Relaxed structures from a DFT study of RhCp(CO) adsorbed on Rh(211)

They can include metastable forms and reference structures, such as a clean host or a free molecule. Learned potentials proposed many of the starting structures, and made any amorphous part.

A slab (C6H5ORh73), relaxed in rev-vdW-DF2 with the first 36 atoms held:
85
Lattice="10.4379 0 0 -2.0876 10.227 0 0 0 25" pbc="T T F"
Rh 9.394 0.852 6
Rh 7.307 2.557 6
Rh 5.219 4.261 6
Rh 3.131 5.966 6
Rh 1.044 7.67 6
Rh -1.044 9.375 6
Rh 3.479 0 6.778
Rh 1.392 1.704 6.778
Rh -0.696 3.409 6.778
Rh 7.654 5.114 6.778
Rh 5.567 6.818 6.778
Rh 3.479 8.523 6.778
Rh 5.915 0.852 7.556
Rh 3.827 2.557 7.556
Rh 1.74 4.261 7.556
Rh -0.348 5.966 7.556
Rh 8.002 7.67 7.556
Rh 5.915 9.375 7.556
Rh 0 0 8.334
Rh 8.35 1.704 8.334
Rh 6.263 3.409 8.334
Rh 4.175 5.114 8.334
Rh 2.088 6.818 8.334
Rh 0 8.523 8.334
Rh 2.436 0.852 9.112
Rh 0.348 2.557 9.112
Rh 8.698 4.261 9.112
Rh 6.611 5.966 9.112
Rh 4.523 7.67 9.112
Rh 2.436 9.375 9.112
Rh 6.959 0 9.89
Rh 4.871 1.704 9.89
Rh 2.783 3.409 9.89
Rh 0.696 5.114 9.89
Rh -1.392 6.818 9.89
Rh 6.959 8.523 9.89
Rh 7.292 2.547 10.644
Rh 5.205 4.251 10.649
Rh 1.036 7.655 10.649
Rh 9.383 0.837 10.661
Rh 3.125 5.957 10.652
Rh -1.05 9.357 10.651
Rh 1.373 1.689 11.409
Rh 9.732 3.388 11.407
Rh 7.637 5.093 11.399
Rh 5.55 6.801 11.397
Rh 3.468 8.498 11.401
Rh 1.377 10.206 11.402
Rh 5.925 0.838 12.185
Rh 3.828 2.554 12.176
Rh 1.725 4.24 12.193
Rh -0.352 5.968 12.178
Rh 7.983 7.681 12.198
Rh 5.913 9.367 12.204
Rh 8.322 1.727 12.997
Rh 6.264 3.402 13.026
Rh 4.175 5.114 13.038
Rh 2.088 6.82 13.039
Rh -0.005 8.525 13.027
Rh -2.065 10.21 12.991
Rh 2.453 0.846 13.706
Rh 8.691 4.268 13.7
Rh 6.606 5.938 13.681
Rh 4.504 7.647 13.682
Rh 2.427 9.369 13.687
Rh 0.35 2.557 13.899
Rh 4.849 1.67 14.413
Rh 2.806 3.384 14.417
Rh 0.67 5.127 14.415
Rh 9.022 6.776 14.412
Rh 4.835 10.214 14.523
Rh 6.942 8.431 14.585
Rh 9.379 0.765 15.191
C 0.077 2.252 15.876
C 5.766 8.252 16.443
H 5.328 7.256 16.506
C 4.961 9.487 16.532
C 7.123 8.571 16.781
H 3.911 9.459 16.838
O 0.421 2.721 16.905
C 7.957 0.313 16.974
H 7.873 7.85 17.104
C 7.187 9.996 17.123
H 7.624 1.269 17.375
H 10.061 0.203 17.74

A slab (C6H5ORh73), relaxed in rev-vdW-DF2 with the first 36 atoms held:
85
Lattice="10.4379 0 0 -2.0876 10.227 0 0 0 25" pbc="T T F"
Rh 9.394 0.852 6
Rh 7.307 2.557 6
Rh 5.219 4.261 6
Rh 3.131 5.966 6
Rh 1.044 7.67 6
Rh -1.044 9.375 6
Rh 3.479 0 6.778
Rh 1.392 1.704 6.778
Rh -0.696 3.409 6.778
Rh 7.654 5.114 6.778
Rh 5.567 6.818 6.778
Rh 3.479 8.523 6.778
Rh 5.915 0.852 7.556
Rh 3.827 2.557 7.556
Rh 1.74 4.261 7.556
Rh -0.348 5.966 7.556
Rh 8.002 7.67 7.556
Rh 5.915 9.375 7.556
Rh 0 0 8.334
Rh 8.35 1.704 8.334
Rh 6.263 3.409 8.334
Rh 4.175 5.114 8.334
Rh 2.088 6.818 8.334
Rh 0 8.523 8.334
Rh 2.436 0.852 9.112
Rh 0.348 2.557 9.112
Rh 8.698 4.261 9.112
Rh 6.611 5.966 9.112
Rh 4.523 7.67 9.112
Rh 2.436 9.375 9.112
Rh 6.959 0 9.89
Rh 4.871 1.704 9.89
Rh 2.783 3.409 9.89
Rh 0.696 5.114 9.89
Rh -1.392 6.818 9.89
Rh 6.959 8.523 9.89
Rh 5.207 4.253 10.645
Rh 9.379 0.841 10.666
Rh 7.296 2.546 10.652
Rh 3.115 5.955 10.66
Rh 1.036 7.66 10.662
Rh -1.054 9.359 10.656
Rh 1.372 1.686 11.406
Rh 9.716 3.397 11.43
Rh 7.65 5.088 11.425
Rh 5.553 6.794 11.403
Rh 3.469 8.511 11.392
Rh 1.382 10.213 11.393
Rh 5.918 0.853 12.18
Rh 3.828 2.557 12.184
Rh 1.723 4.275 12.197
Rh -0.348 5.96 12.191
Rh 8.019 7.657 12.196
Rh 5.918 9.371 12.182
Rh 8.368 1.691 13.017
Rh 6.238 3.433 12.993
Rh 4.158 5.11 13.022
Rh 2.09 6.834 13.041
Rh 0.009 8.53 13.037
Rh 8.349 10.21 13.023
Rh 2.446 0.836 13.697
Rh 0.378 2.517 13.696
Rh 6.567 5.974 13.69
Rh 4.505 7.667 13.691
Rh 2.421 9.366 13.701
Rh 8.659 4.223 13.897
Rh 4.854 1.694 14.435
Rh 2.777 3.347 14.412
Rh 6.913 8.489 14.414
Rh 0.681 5.053 14.466
Rh 8.993 6.788 14.46
Rh 4.833 10.134 14.522
Rh 7.264 2.417 15.252
C 8.792 4.396 16.064
C 7.325 0.755 16.3
C -0.177 4.32 16.305
C 8.432 5.824 16.303
H 0.306 3.397 16.628
H 8.178 3.641 16.636
C 0.322 5.64 16.556
H 7.433 6.124 16.623
C -0.807 6.569 16.555
H 1.288 5.879 17.003
H -0.76 7.564 16.999
O 7.55 0.381 17.398

A slab (C6H5ORh73), relaxed in rev-vdW-DF2 with the first 36 atoms held:
85
Lattice="10.4379 0 0 -2.0876 10.227 0 0 0 25" pbc="T T F"
Rh 9.394 0.852 6
Rh 7.307 2.557 6
Rh 5.219 4.261 6
Rh 3.131 5.966 6
Rh 1.044 7.67 6
Rh -1.044 9.375 6
Rh 3.479 0 6.778
Rh 1.392 1.704 6.778
Rh -0.696 3.409 6.778
Rh 7.654 5.114 6.778
Rh 5.567 6.818 6.778
Rh 3.479 8.523 6.778
Rh 5.915 0.852 7.556
Rh 3.827 2.557 7.556
Rh 1.74 4.261 7.556
Rh -0.348 5.966 7.556
Rh 8.002 7.67 7.556
Rh 5.915 9.375 7.556
Rh 0 0 8.334
Rh 8.35 1.704 8.334
Rh 6.263 3.409 8.334
Rh 4.175 5.114 8.334
Rh 2.088 6.818 8.334
Rh 0 8.523 8.334
Rh 2.436 0.852 9.112
Rh 0.348 2.557 9.112
Rh 8.698 4.261 9.112
Rh 6.611 5.966 9.112
Rh 4.523 7.67 9.112
Rh 2.436 9.375 9.112
Rh 6.959 0 9.89
Rh 4.871 1.704 9.89
Rh 2.783 3.409 9.89
Rh 0.696 5.114 9.89
Rh -1.392 6.818 9.89
Rh 6.959 8.523 9.89
Rh 7.298 2.541 10.648
Rh -1.057 9.364 10.648
Rh 9.388 0.845 10.651
Rh 5.209 4.245 10.652
Rh 3.119 5.95 10.657
Rh 1.03 7.657 10.653
Rh 1.372 1.688 11.397
Rh 9.73 3.387 11.397
Rh 7.638 5.092 11.399
Rh 5.551 6.806 11.403
Rh 3.471 8.505 11.404
Rh 1.374 10.207 11.4
Rh 5.911 0.855 12.176
Rh 3.807 2.568 12.199
Rh 1.737 4.258 12.212
Rh -0.333 5.948 12.199
Rh 8.006 7.667 12.176
Rh 5.898 9.354 12.193
Rh 8.349 1.705 13.036
Rh 6.255 3.408 13.027
Rh 4.212 5.096 12.99
Rh 2.063 6.851 12.989
Rh 0.001 8.515 13.027
Rh -2.087 10.226 13.037
Rh 2.431 0.829 13.68
Rh 0.322 2.525 13.675
Rh 8.675 4.252 13.679
Rh 6.626 5.963 13.702
Rh 2.429 9.389 13.703
Rh 4.529 7.677 13.899
Rh 6.933 0.019 14.416
Rh 4.844 1.667 14.416
Rh 9.014 6.784 14.416
Rh 6.982 8.501 14.416
Rh 2.765 3.331 14.571
Rh 0.618 5.076 14.574
Rh 3.068 5.895 15.135
C 4.262 7.333 15.859
C 1.691 3.021 16.435
C 0.532 3.939 16.43
H 1.585 1.947 16.593
H -0.491 3.59 16.576
C 2.849 3.786 16.808
C 1.007 5.243 16.801
O 4.617 7.748 16.907
C 2.448 5.172 17.041
H 3.783 3.365 17.176
H 0.38 6.054 17.17
H 2.952 5.813 17.767

A slab (C6H5ORh73), relaxed in rev-vdW-DF2 with the first 36 atoms held:
85
Lattice="10.4379 0 0 -2.0876 10.227 0 0 0 25" pbc="T T F"
Rh 9.394 0.852 6
Rh 7.307 2.557 6
Rh 5.219 4.261 6
Rh 3.131 5.966 6
Rh 1.044 7.67 6
Rh -1.044 9.375 6
Rh 3.479 0 6.778
Rh 1.392 1.704 6.778
Rh -0.696 3.409 6.778
Rh 7.654 5.114 6.778
Rh 5.567 6.818 6.778
Rh 3.479 8.523 6.778
Rh 5.915 0.852 7.556
Rh 3.827 2.557 7.556
Rh 1.74 4.261 7.556
Rh -0.348 5.966 7.556
Rh 8.002 7.67 7.556
Rh 5.915 9.375 7.556
Rh 0 0 8.334
Rh 8.35 1.704 8.334
Rh 6.263 3.409 8.334
Rh 4.175 5.114 8.334
Rh 2.088 6.818 8.334
Rh 0 8.523 8.334
Rh 2.436 0.852 9.112
Rh 0.348 2.557 9.112
Rh 8.698 4.261 9.112
Rh 6.611 5.966 9.112
Rh 4.523 7.67 9.112
Rh 2.436 9.375 9.112
Rh 6.959 0 9.89
Rh 4.871 1.704 9.89
Rh 2.783 3.409 9.89
Rh 0.696 5.114 9.89
Rh -1.392 6.818 9.89
Rh 6.959 8.523 9.89
Rh 9.386 0.842 10.657
Rh 7.296 2.545 10.657
Rh 5.208 4.255 10.661
Rh 3.123 5.952 10.651
Rh 1.032 7.657 10.654
Rh -1.053 9.368 10.653
Rh 1.38 1.69 11.396
Rh 9.718 3.397 11.406
Rh 7.626 5.102 11.441
Rh 5.569 6.784 11.443
Rh 3.469 8.497 11.404
Rh 1.378 10.213 11.401
Rh 5.922 0.843 12.183
Rh 3.826 2.56 12.174
Rh 1.734 4.258 12.186
Rh -0.368 5.976 12.187
Rh 7.996 7.672 12.179
Rh 5.937 9.358 12.196
Rh 8.351 1.692 13.039
Rh 6.248 3.395 13.017
Rh 4.199 5.097 13.021
Rh 2.054 6.847 12.995
Rh -0.006 8.524 13.016
Rh -2.074 10.219 13.039
Rh 2.428 0.853 13.694
Rh 0.329 2.515 13.693
Rh 8.724 4.223 13.685
Rh 4.483 7.685 13.719
Rh 2.413 9.384 13.715
Rh 6.6 5.915 13.932
Rh 4.833 1.668 14.421
Rh -1.363 6.802 14.437
Rh 4.81 10.206 14.412
Rh 2.757 3.345 14.517
Rh 0.669 5.035 14.485
Rh 6.911 8.503 14.464
Rh 3.062 5.937 15.153
C 7.249 5.402 16.041
C 1.945 4.51 16.081
C 6.082 6.229 16.055
H 7.24 4.32 16.182
H 5.08 5.843 16.293
C 8.419 6.246 16.346
C 6.493 7.619 16.349
C 7.934 7.608 16.497
H -1.151 5.857 16.886
H 5.84 8.312 16.883
H 8.509 8.41 16.957
O 1.7 4.247 17.22
